Relaxed structures: amorphous SiO2/HfO2 with an oxide layer of 75% Ho and 25% Dy

Each slab has the added oxide between SiO2 below and HfO2 above. Learned potentials melted, quenched and relaxed it. DFT then relaxed only its middle, for up to 12 steps.

A slab (Dy2Hf24Ho6O108Si24), relaxed in r2SCAN:
164
Lattice="10.5 0 0 0 10.5 0 0 0 29" pbc="T T F"
O 7.549 8.555 5.103
O 10.416 8.448 5.24
O 9.002 6.321 5.284
O 5.518 10.246 5.447
O 6.22 2.295 5.635
Si 8.935 7.883 5.644
O 3.552 1.296 5.744
O 8.865 1.651 5.828
O 2.024 6.709 5.897
O 2.268 9.375 5.856
O 0.997 1.225 5.973
O 0.493 4.634 6.043
Si 5.123 1.172 6.125
O 8.237 4.099 6.094
Si 1.264 8.144 6.143
Si 6.49 9.203 6.182
Si 7.66 2.62 6.346
Si 9.44 5.14 6.312
Si 2.34 0.419 6.379
Si 10.136 1.412 6.798
Si 1.809 5.321 6.763
O 5.609 8.139 7.037
O 3.163 4.462 7.065
O 7.305 10.165 7.23
O 8.773 8.165 7.253
O 9.89 0.076 7.676
O 0.75 8.021 7.692
O 5.156 1.197 7.763
O 10.246 2.674 7.826
O 9.471 5.821 7.79
O 2.434 0.303 7.988
O 7.465 2.416 7.951
Si 8.641 9.618 7.955
O 1.423 5.681 8.316
O 5.323 3.706 8.463
Si 4.047 4.688 8.457
O 4.529 6.225 8.469
Si 0.167 6.698 8.489
Si 5.025 7.752 8.513
Si 6.013 2.256 8.66
O 3.753 8.69 8.93
Si 2.938 10.031 9.324
Si 10.343 2.811 9.447
O 6.273 7.777 9.514
O 8.375 9.459 9.523
O 3.37 4.444 9.904
O 1.343 2.958 10.04
O 10.24 7.08 9.978
O 6.127 1.691 10.132
O 9.357 3.964 10.149
O 1.605 9.723 10.194
O 3.896 0.371 10.346
O 9.539 1.615 10.276
Si 7.237 8.707 10.387
Si 5.365 0.591 11.028
Si 2.411 3.768 11.017
O 6.252 9.742 11.109
Si 8.906 2.803 11.257
Si 9.64 7.462 11.432
O 8.048 7.783 11.423
Si 1.207 9.687 11.76
O 1.742 4.87 12.03
O 10.395 8.792 11.966
O 7.589 2.688 12.063
O 3.236 2.874 12.101
O 0.945 0.699 12.361
O 10.15 2.978 12.398
O 9.89 6.32 12.518
O 5.176 1.017 12.55
O 2.443 9.241 12.688
Ho 3.164 0.996 13.327
Si 0.095 1.704 13.352
Hf 0.239 4.811 13.386
O 4.315 6.392 13.832
Dy 6.889 1.681 13.896
O 9.284 1.094 13.968
Ho 4.137 4.219 13.982
O 7.488 6.489 14.018
O 7.156 10.012 14.056
Ho 2.656 7.579 14.157
O 1.209 2.355 14.311
O 6.291 3.967 14.314
Dy 6.165 8.192 14.339
O 9.008 4.478 14.409
Si 7.477 4.994 14.645
O 4.186 9.086 14.841
O 3.951 2.095 14.902
O 0.892 5.983 14.853
Ho 9.321 6.928 15.504
O 10.402 8.766 15.507
Ho 8.73 10.283 15.615
O 2.921 4.454 15.758
O 7.407 1.531 16.078
O 7.565 5.429 16.247
O 7.6 8.413 16.163
O 2.404 7.63 16.318
Ho 2.305 2.313 16.388
O 2.259 10.453 16.547
Hf 3.853 9.305 16.781
Hf 1.856 5.591 16.932
Hf 0.941 8.963 17.287
O 10.245 0.125 17.368
O 0.696 3.92 17.361
O 0.067 6.9 17.427
O 5.096 7.552 17.429
O 5.441 10.408 17.355
O 5.968 3.636 17.758
Hf 6.741 1.645 17.93
Hf 6.65 8.816 18.033
Hf 6.917 5.403 18.114
O 3.158 2.595 18.274
O 3.153 5.576 18.488
O 7.817 7.27 18.62
O 2.779 8.623 18.568
O 7.746 10.378 18.604
O 8.606 2.226 18.662
O 8.602 4.957 18.939
Hf 10.133 3.593 19.047
Hf 9.59 0.412 19.201
Hf 4.46 3.578 19.202
Hf 4.075 7.259 19.245
Hf 9.662 6.881 19.258
O 10.464 8.852 19.343
O 5.529 5.506 19.633
O 0.439 1.853 19.702
O 5.652 2.01 19.684
O 0.459 5.393 19.734
O 5.601 8.615 19.725
O 4.388 0.125 21.34
O 9.639 0.124 21.332
O 4.383 3.629 21.343
O 9.636 3.632 21.333
O 4.385 7.125 21.342
O 9.636 7.124 21.332
O 1.666 0.121 21.531
O 6.913 0.123 21.533
O 1.663 3.62 21.534
O 6.91 3.624 21.537
O 1.663 7.12 21.536
O 6.912 7.123 21.538
Hf 0.553 1.869 21.816
Hf 5.801 1.873 21.826
Hf 0.55 5.371 21.819
Hf 5.798 5.374 21.828
Hf 0.553 8.869 21.817
Hf 5.801 8.874 21.826
Hf 3.136 0.119 22.924
Hf 8.389 0.122 22.918
Hf 3.134 3.619 22.927
Hf 8.388 3.623 22.92
Hf 3.135 7.119 22.927
Hf 8.389 7.121 22.921
O 1.989 1.868 23.348
O 4.431 1.873 23.298
O 7.244 1.872 23.347
O 9.683 1.875 23.286
O 1.988 5.368 23.349
O 4.429 5.374 23.301
O 9.682 5.376 23.293
O 1.989 8.871 23.348
O 4.431 8.872 23.297
O 7.243 8.874 23.349
O 9.683 8.872 23.288
O 7.241 5.373 23.351

A slab (Dy2Hf24Ho6O108Si24), relaxed in r2SCAN:
164
Lattice="10.5 0 0 0 10.5 0 0 0 29" pbc="T T F"
O 5.884 4.93 5.176
O 6.747 2.186 5.263
O 7.482 9.965 5.329
O 4.007 6.961 5.461
O 6.456 7.503 5.474
O 4.28 2.982 5.625
O 2.395 1.121 5.745
O 2.08 8.963 5.669
Si 5.82 3.424 5.832
O 1.711 3.65 5.829
O 1.597 6.34 5.798
Si 5.43 6.338 5.904
Si 7.099 0.85 6.129
Si 7.484 8.54 6.14
O 9.919 5.189 6.248
Si 2.645 7.499 6.15
O 8.898 7.745 6.187
Si 2.865 2.581 6.265
Si 1.023 4.974 6.44
Si 1.762 10.338 6.499
O 0.201 0.15 6.829
O 5.765 0.5 7.029
O 8.332 1.097 7.149
Si 9.241 6.435 7.077
O 6.34 3.605 7.373
O 5.428 6.012 7.519
O 7.07 8.876 7.688
O 7.943 5.783 7.769
O 2.886 7.628 7.755
O 3.097 2.569 7.865
O 2.472 10.2 7.943
Si 9.657 0.679 7.959
O 1.308 4.886 8.042
Si 6.574 5.019 8.156
O 10.321 6.966 8.198
Si 6.027 9.979 8.279
Si 3.154 8.936 8.677
O 10.076 2.051 8.753
Si 2.443 3.822 8.835
O 4.735 9.194 8.807
O 9.709 10.136 9.197
O 6.661 0.141 9.602
O 3.429 4.709 9.687
Si 10.154 6.153 9.709
O 6.424 5.015 9.754
O 1.6 3.059 10.044
O 9.97 4.457 10.028
Si 0 2.864 10.053
O 2.55 8.813 10.14
O 9.004 6.949 10.431
O 1.038 6.635 10.515
Si 9.89 10.477 10.777
O 10.193 1.571 11.125
Si 1.492 8.125 11.131
Si 6.881 10.455 11.202
Si 6.001 5.297 11.315
O 0.375 9.312 11.437
O 8.47 10.008 11.413
O 4.654 6.194 11.614
O 6.873 1.457 11.736
Ho 2.732 5.259 11.667
O 5.74 3.813 11.926
O 6.129 9.208 11.912
Ho 8.063 7.793 12.073
O 7.097 5.992 12.225
O 2.314 7.591 12.377
Si 6.329 2.568 12.75
O 2.829 3.591 13.036
Ho 4.376 7.98 13.088
O 5.016 1.896 13.42
O 7.381 2.895 13.932
Si 3.843 2.857 14.014
O 10.305 4.13 14.01
O 8.989 7.839 13.982
O 8.296 0.109 14.307
O 3.343 6.264 14.374
O 3.556 9.476 14.545
Hf 9.818 9.526 14.694
O 0.959 0.393 14.81
Hf 8.648 4.205 14.945
O 5.56 7.714 14.942
O 3.066 1.872 15.023
O 1.234 8.444 14.979
O 6.961 5.464 15.066
Ho 0.992 2.74 15.242
O 4.549 3.82 15.153
Si 2.128 9.823 15.262
Hf 5.044 5.751 15.6
Dy 7.259 1.29 15.725
Hf 1.809 6.584 15.734
Ho 7.846 7.371 15.863
O 9.268 2.654 16.112
O 9.426 5.721 16.198
O 5.285 0.431 16.322
O 1.739 4.697 16.39
Hf 4.705 9.019 16.426
O 9.318 9.013 16.458
O 3.426 7.167 16.737
Hf 4.137 2.215 16.845
O 2.615 9.97 16.83
O 6.557 8.601 17.109
O 1.999 2.277 17.229
O 6.039 2.764 17.174
O 5.688 5.971 17.482
O 1.013 7.467 17.56
O 7.778 0.784 17.762
Si 9.156 5.46 17.818
O 7.967 4.345 17.903
O 0.023 0.527 18.246
O 3.992 3.89 18.183
O 8.625 6.981 18.23
Dy 9.138 2.327 18.408
Hf 1.933 4.141 18.435
O 10.381 4.581 18.428
Ho 10.02 8.847 18.472
O 4.138 1.06 18.579
O 4.503 8.53 18.562
Hf 1.95 0.748 18.678
Hf 6.018 4.221 18.735
Hf 2.652 7.655 18.711
Hf 6.15 0.699 18.946
Hf 6.33 7.64 18.913
O 2.34 5.869 19.46
O 1.756 9.311 19.459
O 6.992 2.443 19.569
O 1.696 2.501 19.603
O 7.055 9.439 19.567
O 6.763 5.854 19.67
O 0.455 0.674 21.19
O 5.706 0.672 21.192
O 0.451 4.162 21.2
O 5.702 4.161 21.194
O 0.453 7.66 21.189
O 5.704 7.662 21.187
O 2.98 0.665 21.381
O 8.23 0.668 21.388
O 2.976 4.161 21.394
O 8.227 4.165 21.397
O 2.976 7.658 21.378
O 8.227 7.666 21.385
Hf 1.86 2.412 21.68
Hf 7.111 2.416 21.682
Hf 1.859 5.909 21.679
Hf 7.112 5.914 21.676
Hf 1.864 9.412 21.667
Hf 7.114 9.416 21.675
Hf 4.446 0.661 22.771
Hf 9.699 0.666 22.775
Hf 4.447 4.16 22.777
Hf 9.695 4.164 22.783
Hf 4.444 7.659 22.766
Hf 9.696 7.665 22.772
O 5.735 5.913 23.143
O 0.487 9.416 23.134
O 5.735 9.413 23.139
O 0.487 2.411 23.154
O 3.296 2.407 23.206
O 5.735 2.413 23.151
O 8.548 2.414 23.21
O 0.486 5.916 23.151
O 3.297 5.915 23.203
O 8.546 5.92 23.205
O 3.297 9.409 23.192
O 8.548 9.415 23.203

A slab (Dy2Hf24Ho6O108Si24), relaxed in r2SCAN:
164
Lattice="10.5 0 0 0 10.5 0 0 0 29" pbc="T T F"
O 0.84 8.941 5.112
O 9.098 7.178 5.354
O 5.346 7.885 5.431
O 3.725 9.862 5.375
O 8.989 4.465 5.617
O 6.382 10.398 5.566
O 1.665 0.791 5.679
O 8.192 1.866 5.771
O 2.261 3.598 5.843
O 4.191 5.452 5.807
O 6.791 5.821 5.832
Si 2.143 9.735 5.816
Si 9.937 8.491 5.891
Si 5.168 9.394 5.999
O 8.937 9.77 5.981
Si 8.383 5.905 6.101
Si 5.375 6.476 6.229
Si 7.77 0.373 6.28
Si 1.586 2.216 6.441
Si 9.028 3.075 6.468
O 0.037 2.566 6.647
Si 2.922 4.879 6.635
O 1.899 6.135 6.874
O 2.336 8.826 7.177
O 10.449 7.977 7.345
O 5.347 9.317 7.627
O 8.534 5.994 7.726
Si 1.474 7.513 7.654
O 2.355 1.893 7.827
O 5.153 6.781 7.827
O 7.542 0.557 7.875
O 8.458 3.424 7.966
O 3.437 4.273 8.066
Si 5.214 8.133 8.742
Si 8.52 4.809 8.836
Si 2.932 2.97 8.881
Si 8.183 1.431 9.118
O 9.811 1.737 9.246
O 1.73 7.23 9.212
O 6.591 8.205 9.548
O 3.943 8.598 9.561
O 1.536 3.262 9.733
O 9.867 4.542 9.754
O 7.26 4.556 9.813
O 3.964 2.473 9.986
Si 0.004 2.99 10.062
Si 2.651 8.026 10.303
O 7.385 1.664 10.38
O 8.361 6.858 10.89
Si 7.281 8.024 10.998
O 1.784 8.942 11.231
O 5.49 5.482 11.341
Si 6.658 4.341 11.365
O 3.361 6.964 11.354
O 8.154 9.329 11.477
Si 4.278 2.368 11.612
O 10.144 2.886 11.645
O 5.742 3.064 11.799
O 4.355 0.763 11.979
Ho 9.663 5.624 11.955
O 5.99 7.866 12.017
Si 4.826 6.711 12.11
O 10.16 0.324 12.341
O 7.854 4.578 12.431
O 3.174 2.907 12.645
Si 9.352 9.421 12.565
Si 9.862 1.83 12.885
O 10.171 8.101 12.892
Ho 1.965 7.807 13.068
O 0.924 5.847 13.197
Si 4.554 0.094 13.425
O 8.291 1.784 13.486
O 4.278 6.511 13.587
O 6.163 10.415 13.552
O 3.648 9.261 13.694
O 8.558 9.717 14.038
O 0.194 2.353 14.135
Si 7.505 0.496 14.165
Dy 2.414 2.433 14.629
O 4.075 0.884 14.79
Ho 4.999 5.428 15.272
Ho 1.24 5.698 15.282
O 2.983 4.375 15.384
O 2.091 7.858 15.397
O 7.426 0.866 15.712
Ho 8.539 2.957 15.771
O 6.458 7.315 15.814
Dy 8.462 8.294 15.822
Hf 3.089 9.581 15.757
O 1.656 0.443 15.868
O 6.591 4.074 15.867
O 10.348 4.272 16.141
O 10.086 6.999 16.289
O 4.63 9.304 17.18
O 4.699 5.777 17.437
O 10.024 2.126 17.518
O 10.01 9.418 17.45
Ho 6.095 0.614 17.616
O 4.855 2.42 17.603
O 7.385 9.113 17.599
O 2.094 2.329 17.67
O 7.493 2.504 17.698
O 1.727 5.794 17.66
O 2.112 9.273 17.697
Hf 0.845 0.559 17.84
O 7.307 5.833 17.805
Hf 6.014 7.497 17.786
Hf 0.762 7.699 17.767
Hf 0.79 3.869 17.867
Hf 6.064 4.037 17.946
O 9.769 4.163 19.133
Hf 3.313 5.809 19.126
O 9.786 7.452 19.126
Hf 8.733 2.224 19.224
Hf 3.515 2.318 19.157
O 4.52 7.568 19.247
Hf 3.478 9.327 19.212
Hf 8.678 9.337 19.177
O 4.563 0.506 19.295
Hf 8.557 5.824 19.29
O 9.875 0.505 19.432
O 4.534 4.152 19.402
O 7.353 0.547 19.534
O 2.032 0.551 19.581
O 2.022 4.074 19.622
O 1.996 7.548 19.611
O 7.275 4.05 19.689
O 7.263 7.594 19.657
O 3.171 2.308 21.299
O 8.419 2.319 21.291
O 3.172 5.814 21.297
O 8.422 5.805 21.29
O 3.169 9.31 21.298
O 8.417 9.307 21.29
O 0.645 2.312 21.485
O 5.893 2.312 21.485
O 0.648 5.813 21.49
O 5.896 5.811 21.483
O 0.643 9.312 21.485
O 5.891 9.312 21.486
Hf 1.762 0.562 21.781
Hf 7.008 0.562 21.773
Hf 1.765 4.062 21.781
Hf 7.016 4.061 21.776
Hf 1.764 7.563 21.783
Hf 7.011 7.562 21.773
Hf 4.43 2.31 22.881
Hf 9.677 2.311 22.875
Hf 4.433 5.81 22.879
Hf 9.677 5.809 22.877
Hf 4.427 9.31 22.882
Hf 9.675 9.31 22.874
O 8.385 0.563 23.239
O 8.387 7.559 23.242
O 0.326 0.561 23.303
O 3.136 0.56 23.253
O 5.579 0.561 23.305
O 0.33 4.059 23.305
O 3.141 4.063 23.251
O 5.583 4.061 23.303
O 8.388 4.063 23.252
O 0.327 7.563 23.306
O 3.139 7.563 23.254
O 5.581 7.56 23.302

A slab (Dy2Hf24Ho6O108Si24), relaxed in r2SCAN:
164
Lattice="10.5 0 0 0 10.5 0 0 0 29" pbc="T T F"
O 9.739 0.756 5.116
O 1.187 9.284 5.245
O 9.006 8.667 5.444
O 8.738 3.546 5.543
O 8.251 6.157 5.527
Si 10.173 9.781 5.702
O 3.973 8.956 5.845
O 2.245 6.961 5.902
O 6.047 0.08 5.961
Si 9.345 2.083 6.026
O 5.645 2.652 6.052
O 3.972 4.904 6.052
O 6.487 8.022 6.114
Si 2.411 8.58 6.117
Si 8.047 7.609 6.241
Si 8.325 4.835 6.464
Si 5.438 9.182 6.52
O 3.032 2.526 6.57
O 0.265 2.458 6.692
Si 4.377 3.445 6.684
Si 6.451 1.424 6.764
Si 2.793 5.747 6.831
O 8.058 1.578 6.887
Si 1.647 2.975 7.325
O 1.712 4.614 7.303
O 6.914 4.845 7.311
O 10.213 9.863 7.323
O 9.506 5.06 7.577
O 2.159 9.079 7.653
O 8.411 7.379 7.85
O 3.34 6.514 8.143
O 4.755 3.789 8.244
O 0.404 7.352 8.246
O 5.422 9.258 8.163
O 5.941 1.275 8.297
Si 0.667 8.96 8.267
Si 9.608 6.411 8.475
Si 6.05 4.673 8.692
O 1.731 2.239 8.754
Si 5.586 0.006 9.239
O 5.56 6.107 9.351
Si 4.174 6.89 9.423
O 0.628 9.598 9.703
O 6.975 3.998 9.829
O 9.537 5.949 9.987
O 4.299 0.22 10.145
O 6.789 10.271 10.27
Si 1.554 2.427 10.365
O 0.84 3.888 10.485
O 3.618 7.729 10.569
O 3.044 2.274 10.944
O 9.086 0.035 11.148
O 0.703 1.263 11.114
Si 10.289 4.97 11.082
Si 0.161 10.204 11.132
Si 7.448 3.716 11.374
Si 7.604 0.462 11.483
Si 3.76 0.916 11.525
O 7.357 2.081 11.627
O 9.006 4.114 11.638
O 0.458 5.974 12.114
O 0.421 8.999 12.154
O 2.823 10.345 12.307
O 6.463 4.412 12.436
Ho 2.449 8.03 12.546
O 4.717 1.463 12.717
O 3.343 5.873 12.688
O 7.195 10.382 12.935
O 7.321 7.616 13.13
O 2.03 3.331 13.237
Ho 9.728 7.182 13.424
Si 2.913 4.636 13.617
O 4.364 8.165 13.623
Ho 5.593 6.179 13.689
Si 7.376 9.055 13.886
Dy 6.144 2.676 13.984
Ho 2.974 1.086 14.303
O 4.417 4.203 14.292
Dy 0.182 2.753 14.489
O 8.876 9.028 14.507
O 0.691 0.612 14.57
O 8.186 3.219 14.575
O 0.954 7.969 14.553
O 9.91 5.637 14.889
O 6.283 9.272 15.047
O 2.295 5.136 15.061
Si 4.738 8.71 15.108
O 6.963 5.721 15.418
O 3.827 9.983 15.517
O 4.7 2.021 15.599
Hf 10.476 9.582 15.592
O 2.036 2.405 15.8
O 4.823 7.307 15.938
Hf 8.674 4.603 16.063
Hf 3.383 3.764 16.28
O 9.813 2.886 16.442
Ho 1.163 6.496 16.41
O 9.22 10.362 17.028
O 0.768 8.589 17.147
Hf 6.19 6.338 17.202
Hf 4.656 0.793 17.268
O 5.016 4.586 17.253
O 10.182 5.356 17.445
O 6.482 0.53 17.68
O 2.465 4.934 17.674
O 7.58 4.789 17.847
O 7.223 7.959 17.794
Hf 10.023 1.58 17.908
O 4.06 9.583 18.012
O 3.784 2.377 18.312
O 1.045 0.428 18.624
Hf 7.671 9.674 18.605
O 0.704 2.961 18.783
O 4.771 6.623 18.901
O 8.433 1.869 19.014
Hf 4.202 4.661 19.101
Hf 0.716 5.007 19.136
O 1.278 6.939 19.058
Hf 0.786 8.895 19.201
Hf 7.803 3.65 19.529
Hf 4.37 8.501 19.574
Ho 2.143 1.89 19.825
O 9.405 9.425 19.774
O 5.931 4.182 20.028
O 6.074 9.446 19.978
O 2.501 4.254 20.11
O 9.445 4.572 20.082
O 2.568 9.402 20.106
O 0.739 2.947 21.701
O 4.264 2.947 21.703
O 7.752 2.945 21.706
O 0.754 8.197 21.699
O 4.274 8.199 21.696
O 7.764 8.196 21.701
O 0.755 0.225 21.892
O 4.259 0.226 21.89
O 7.758 0.226 21.899
O 0.756 5.473 21.899
O 4.262 5.474 21.9
O 7.758 5.475 21.905
Hf 2.507 4.367 22.183
Hf 6.01 4.361 22.192
Hf 9.504 4.36 22.19
Hf 2.508 9.616 22.176
Hf 6.01 9.612 22.18
Hf 9.506 9.611 22.183
Hf 0.751 1.698 23.284
Hf 4.256 1.697 23.285
Hf 7.754 1.698 23.292
Hf 0.76 6.95 23.285
Hf 4.265 6.952 23.284
Hf 7.762 6.952 23.291
O 2.515 8.25 23.648
O 2.505 0.557 23.702
O 6.001 0.552 23.707
O 9.507 0.552 23.709
O 2.498 2.997 23.651
O 6.003 2.994 23.669
O 9.497 2.995 23.667
O 2.511 5.81 23.708
O 6.009 5.806 23.716
O 9.513 5.804 23.713
O 6.015 8.248 23.66
O 9.511 8.247 23.662

A slab (Dy2Hf24Ho6O108Si24), relaxed in r2SCAN:
164
Lattice="10.5 0 0 0 10.5 0 0 0 29" pbc="T T F"
O 0.157 7.94 5.219
O 8.508 2.124 5.251
O 2.84 7.321 5.302
O 8 7.351 5.262
O 0.565 1.267 5.406
O 2.162 9.77 5.416
O 5.884 2.443 5.491
O 5.411 6.386 5.466
O 3.276 1.653 5.622
O 7.429 4.682 5.62
O 9.048 9.944 5.617
Si 1.643 8.293 5.799
Si 9.534 1 5.884
Si 7.337 3.072 5.925
Si 6.974 6.236 5.938
Si 9.2 8.319 5.868
Si 1.981 0.748 6.031
Si 3.934 6.487 6.161
Si 4.66 1.943 6.441
O 3.195 5.057 6.386
O 4.979 0.571 7.256
O 1.437 8.235 7.396
O 9.583 1.3 7.488
O 7.467 2.858 7.533
O 4.41 3.12 7.53
O 7.012 6.582 7.539
O 9.196 7.953 7.471
O 4.149 7.168 7.602
O 1.915 0.639 7.677
Si 3.121 4.091 7.674
O 1.792 3.168 7.806
O 7.395 0.229 8.103
Si 8.22 1.629 8.291
Si 5.835 0.018 8.509
Si 8.152 7.243 8.499
O 5.448 8.972 8.622
Si 1.863 1.843 8.768
O 3.421 4.943 9.009
Si 1.935 8.606 8.963
Si 3.853 6.486 9.054
O 8.757 6.108 9.498
O 3.045 9.729 9.464
O 2.579 7.265 9.635
O 7.559 8.232 9.605
O 3.116 1.82 9.764
O 0.618 1.983 9.838
O 8.22 2.079 9.821
O 5.343 0.704 9.868
O 5.198 6.698 9.924
Si 5.983 8.108 9.867
O 0.668 8.878 9.924
Si 3.778 0.434 10.312
O 10.117 4.361 10.495
Si 9.346 5.72 10.991
Si 0.131 2.958 11.051
Si 7.918 1.624 11.349
O 5.751 8.799 11.286
O 7.71 0.039 11.356
O 10.303 6.972 11.467
Si 0.437 8.456 11.485
O 3.764 0.28 11.884
O 9.46 2.111 11.955
O 10.236 9.738 12.136
O 6.771 2.365 12.186
O 1.202 3.336 12.204
O 8.561 5.357 12.35
Si 7.027 9.379 12.263
O 7.999 8.187 12.525
O 1.701 8.26 12.594
Ho 4.185 8.653 12.973
Ho 4.515 2.299 13.113
O 4.968 6.769 13.391
Hf 10.255 0.608 13.548
O 6.04 9.826 13.452
O 1.878 1.274 13.581
Si 1.572 2.901 13.761
Ho 7.758 3.659 13.8
O 8.467 0.574 14.07
O 5.624 3.845 14.061
O 2.954 3.569 14.152
Dy 8.666 7.146 14.235
Si 1.377 8.366 14.26
O 4.634 1.017 14.747
O 0.24 2.828 14.731
O 2.911 8.633 14.758
O 0.673 9.789 14.771
O 7.385 5.554 14.931
Hf 5.4 5.68 14.897
O 0.363 7.283 14.858
Ho 6.674 0.32 15.339
Dy 2.732 0.32 15.411
O 7.544 8.573 15.457
O 7.6 2.454 15.628
O 4.847 6.857 16.392
O 2.469 1.729 17.015
Ho 0.622 3.129 17.026
O 5.59 4.329 17.209
O 5.693 9.615 17.194
O 5.617 1.77 17.344
O 9.161 4.081 17.303
O 2.4 4.31 17.288
O 2.261 7.061 17.337
O 2.41 9.61 17.305
O 9.176 9.736 17.295
Hf 7.309 3.128 17.408
Hf 7.562 8.411 17.402
O 8.967 6.96 17.518
Ho 0.42 8.184 17.477
Hf 3.963 2.975 17.718
Hf 3.987 8.08 17.668
O 0.37 1.486 18.453
O 6.363 7.267 18.504
O 7.729 1.646 18.696
Hf 5.67 0.341 18.84
Hf 2.165 0.412 18.819
Hf 9.358 5.43 18.831
Hf 2.173 5.657 18.822
Hf 9.255 0.345 18.916
Hf 5.599 5.575 18.904
O 0.444 6.711 19.073
O 3.879 1.54 19.153
O 0.504 4.21 19.229
O 3.912 6.737 19.176
O 3.969 4.203 19.342
O 7.423 4.512 19.25
O 4.054 9.515 19.308
O 0.515 9.562 19.324
O 7.447 9.611 19.295
O 2.221 0.176 20.979
O 5.719 0.183 20.975
O 9.216 0.179 20.976
O 2.221 5.428 20.98
O 5.718 5.434 20.977
O 9.219 5.428 20.975
O 2.218 2.899 21.171
O 5.718 2.906 21.169
O 9.22 2.902 21.171
O 2.218 8.149 21.173
O 5.718 8.156 21.176
O 9.219 8.151 21.166
Hf 0.47 4.016 21.461
Hf 3.968 4.019 21.461
Hf 7.469 4.02 21.458
Hf 0.469 9.265 21.458
Hf 3.967 9.268 21.463
Hf 7.469 9.27 21.459
Hf 2.218 1.429 22.563
Hf 5.718 1.433 22.559
Hf 9.217 1.431 22.561
Hf 2.218 6.679 22.564
Hf 5.718 6.683 22.564
Hf 9.218 6.682 22.558
O 0.467 0.135 22.93
O 3.97 0.137 22.936
O 7.469 0.138 22.934
O 0.468 5.386 22.932
O 3.969 5.387 22.936
O 7.469 5.388 22.932
O 0.468 2.577 22.99
O 3.968 2.579 22.987
O 7.467 2.58 22.985
O 0.466 7.828 22.987
O 3.966 7.829 22.991
O 7.471 7.83 22.986

A slab (Dy2Hf24Ho6O108Si24), relaxed in r2SCAN:
164
Lattice="10.5 0 0 0 10.5 0 0 0 30" pbc="T T F"
O 2.934 7.616 5.457
O 2.021 5.082 5.611
O 2.283 10.496 5.826
O 10.009 3.853 5.976
O 4.697 5.555 6.016
Si 3.159 6.142 6.141
O 1.854 2.555 6.231
O 7.084 4.106 6.232
Si 2.674 8.983 6.339
Si 1.091 3.98 6.409
O 6.705 0.15 6.59
Si 2.622 1.268 6.809
O 4.266 1.364 6.797
Si 8.585 3.684 6.823
O 9.384 10.019 6.786
Si 6.032 5.204 6.906
O 4.204 9.258 6.917
Si 5.177 0.056 7.196
O 8.49 2.088 7.166
O 6.965 6.523 7.159
O 1.292 8.655 7.171
Si 8.154 0.487 7.317
O 9.471 7.399 7.389
Si 10.236 8.835 7.582
O 2.877 6.383 7.728
O 1.141 4.42 7.976
O 8.774 4.814 8.003
Si 8.352 6.4 8.022
O 2.164 1.002 8.369
O 5.543 4.683 8.379
Si 2.068 5.465 8.792
O 5.476 10.496 8.759
O 8.065 0.122 8.895
O 10.206 9.215 9.163
Si 6.682 0.715 9.583
O 7.146 2.314 9.573
O 8.144 6.688 9.624
O 3.269 4.892 9.717
O 1.066 6.335 9.709
Si 4.907 5.037 9.861
Si 2.147 1.138 10.013
O 9.59 1.322 10.233
O 5.309 6.651 10.179
O 1.531 2.607 10.342
Si 10.115 10.293 10.354
Si 8.447 2.443 10.562
O 9.457 3.713 10.592
O 1.177 0.014 10.652
O 3.532 0.847 10.795
O 6.557 0.374 11.121
O 5.383 4.157 11.082
Si 8.281 6.59 11.236
O 4.691 9.039 11.239
Si 0.384 3.242 11.301
Si 0.864 6.197 11.303
Si 5.456 7.668 11.418
O 9.873 6.79 11.596
O 9.354 9.641 11.62
O 7.194 8.064 11.663
O 1.005 4.67 11.807
Si 3.87 10.264 12.017
O 7.88 2.216 12.065
O 2.084 6.916 12.103
O 7.543 5.591 12.199
Si 6.58 1.16 12.624
O 0.227 2.453 12.684
O 4.849 6.92 12.748
Si 8.189 9.18 12.65
O 2.686 9.703 12.876
O 4.981 0.569 12.97
Ho 5.852 4.538 13.168
Si 3.273 6.456 13.198
O 3.537 4.876 13.369
O 7.486 10.453 13.372
O 8.848 8.208 13.691
O 6.389 2.373 13.86
Ho 0.884 8.766 13.895
Ho 1.848 3.382 14.035
Dy 9.003 2.434 14.266
O 2.808 7.264 14.486
O 9.225 4.488 14.659
O 3.057 1.932 14.927
O 0.77 10.265 15.136
Ho 8.578 6.585 15.226
Dy 4.988 1.244 15.309
O 6.373 5.3 15.322
O 1.303 4.869 15.408
O 0.155 7.332 15.445
O 0.342 2.482 15.472
Hf 1.808 6.602 16.295
O 8.257 2.649 16.374
O 7.236 7.878 16.434
Ho 1.729 1.011 16.473
Hf 10.248 4.146 16.553
Ho 5.145 6.938 16.556
O 3.537 5.451 16.682
O 5.092 2.916 16.834
O 6.719 0.404 16.924
O 3.163 8.002 16.944
Hf 6.938 4.148 16.987
O 4 0.327 17.119
O 8.601 5.281 17.093
O 2.127 2.949 17.846
O 0.828 5.727 17.868
Hf 7.395 9.185 17.951
O 10.108 2.787 18.144
Hf 3.653 4.128 18.119
O 5.737 5.459 18.123
O 9.226 10.104 18.113
Hf 8.489 1.533 18.192
O 1.614 10.04 18.233
Hf 5.349 1.333 18.369
O 5.415 8.195 18.419
Hf 3.411 9.194 18.496
O 6.972 2.738 18.64
O 6.87 0.269 19.32
O 4.591 2.898 19.461
Hf 0.974 3.106 19.644
O 0.055 8.113 19.628
Hf 0.293 10.084 19.75
O 4.338 0.165 19.77
O 2.449 4.729 19.81
Hf 0.771 6.338 19.834
Hf 6.244 6.59 19.808
O 7.44 8.382 19.895
O 2.977 7.938 20.016
O 9.461 1.274 20.095
O 7.359 4.699 20.146
O 1.696 1.323 20.168
O 10.196 4.724 20.309
Hf 5.975 3.448 20.909
O 4.938 5.431 20.936
Hf 5.936 9.939 20.972
O 6.724 1.701 21.474
O 7.417 6.58 21.486
O 5.362 8.03 21.567
O 1.835 9.839 21.565
O 1.47 3.195 21.691
O 1.689 6.454 21.705
O 9.846 9.814 21.689
Hf 3.046 1.202 21.827
Hf 8.685 4.882 21.945
O 9.732 6.673 21.943
Hf 8.652 1.06 21.979
O 4.095 3.021 21.98
Hf 2.989 4.815 22.005
Hf 3.277 8.239 22.014
O 9.341 2.978 22.184
O 7.345 9.976 22.348
O 4.273 10.163 22.252
Hf 8.348 8.182 22.35
O 6.776 4.395 22.724
Hf 5.903 6.259 22.803
O 3.907 6.406 23.065
Hf 0.653 9.912 23.278
Hf 0.477 3.027 23.384
Hf 0.592 6.565 23.404
O 1.865 1.244 23.49
O 1.946 8.29 23.644
O 9.861 1.062 23.672
O 1.858 4.67 23.713
O 9.882 4.853 23.725
O 7.178 7.386 23.755
O 9.919 8.323 23.829
